Relaxed structures from a DFT study of gaseous SiCpMe3; name: (cyclopentadienyl)trimethylsilane

They can include metastable forms and fragments. An ion may have rearranged or come apart. Learned potentials proposed many of the starting structures.

The neutral form of SiCpMe3 (8 C, 14 H and 1 Si atoms, singlet), relaxed in ωB97X-D3(BJ):
23
pbc="F F F"
Si -0.502 -0.33 0.638
C 0.922 1.382 -2.158
C 1.964 0.409 -1.843
C 1.956 0.171 -0.505
C 0.835 0.932 0.116
C 0.284 1.733 -1.012
H 0.699 1.758 -3.16
H 2.632 -0.052 -2.574
H 2.617 -0.505 0.04
H 1.082 1.493 1.033
H -0.541 2.443 -0.918
C -1.96 0.618 1.334
H -1.653 1.268 2.17
H -2.727 -0.076 1.714
H -2.431 1.251 0.566
C -1.036 -1.36 -0.824
H -1.794 -2.096 -0.51
H -0.185 -1.907 -1.257
H -1.473 -0.732 -1.614
C 0.217 -1.425 1.977
H -0.548 -2.117 2.364
H 1.054 -2.03 1.595
H 0.588 -0.828 2.826

The cation of SiCpMe3 (8 C, 14 H and 1 Si atoms, charge +1, doublet), relaxed in ωB97X-D3(BJ):
23
pbc="F F F"
Si -0.533 -0.402 0.697
C 0.788 1.32 -2.22
C 1.81 0.414 -1.961
C 1.909 0.239 -0.553
C 0.83 0.966 0.102
C 0.227 1.731 -0.98
H 0.464 1.665 -3.204
H 2.436 -0.084 -2.703
H 2.664 -0.362 -0.041
H 1.017 1.454 1.069
H -0.551 2.489 -0.857
C -1.923 0.613 1.385
H -1.585 1.288 2.186
H -2.673 -0.066 1.824
H -2.435 1.207 0.613
C -1.006 -1.383 -0.803
H -1.754 -2.136 -0.504
H -0.154 -1.927 -1.24
H -1.465 -0.763 -1.588
C 0.356 -1.398 1.983
H -0.354 -2.115 2.428
H 1.19 -1.981 1.564
H 0.74 -0.768 2.8
